Relaxed point defects in Ni5Lu5Co6 (Imm2)

Each is one defect in a periodic cell, named by the atoms that it adds and removes. Nearby atoms may have rearranged, and its site needn't be the most stable one. Unless it was free, the lattice is the bulk crystal's, which may come from another functional.

One Ni vacancy (Co18Lu15Ni14, net moment 23.2 μB), relaxed in r2SCAN:
47
Lattice="-9.8543 0 0 0 -9.9321 0 4.9271 4.9661 7.0552" pbc="T T T"
Lu -4.927 -4.966 0.006
Lu -4.927 0 0.069
Ni -8.609 -7.363 0.935
Co -6.164 -7.446 0.879
Co -3.69 -7.446 0.879
Ni -1.245 -7.363 0.935
Ni -8.609 -2.569 0.935
Ni -1.245 -2.569 0.935
Co -6.164 -2.486 0.879
Co -3.69 -2.486 0.879
Lu -7.826 0 1.447
Lu -2.029 0 1.447
Lu -7.425 -4.966 1.796
Lu -2.429 -4.966 1.796
Co -4.927 -1.264 2.636
Co -4.927 1.264 2.636
Co -4.927 -6.205 2.663
Ni 0 -6.204 2.663
Co -4.927 -3.728 2.663
Ni 0 -3.729 2.663
Ni 0 -1.313 2.72
Ni 0 1.313 2.72
Lu -7.347 -2.433 3.526
Lu -2.507 -2.433 3.526
Lu -7.347 2.433 3.526
Lu -2.507 2.433 3.526
Ni -6.254 -4.966 4.327
Ni -3.601 -4.966 4.327
Co -1.165 -4.966 4.433
Co 1.165 -4.966 4.433
Co -6.177 0 4.432
Co -3.677 0 4.432
Co -1.228 0 4.406
Co 1.228 0 4.406
Lu 0 -2.491 5.282
Lu 0 2.491 5.282
Lu -4.927 -2.926 5.612
Lu -4.927 2.926 5.612
Ni -2.365 -3.709 6.122
Ni 2.365 -3.709 6.122
Ni -2.365 3.709 6.122
Ni 2.365 3.709 6.122
Co -2.468 -1.25 6.182
Co 2.468 -1.25 6.182
Co -2.468 1.25 6.182
Co 2.468 1.25 6.182
Lu -4.927 0 7.004
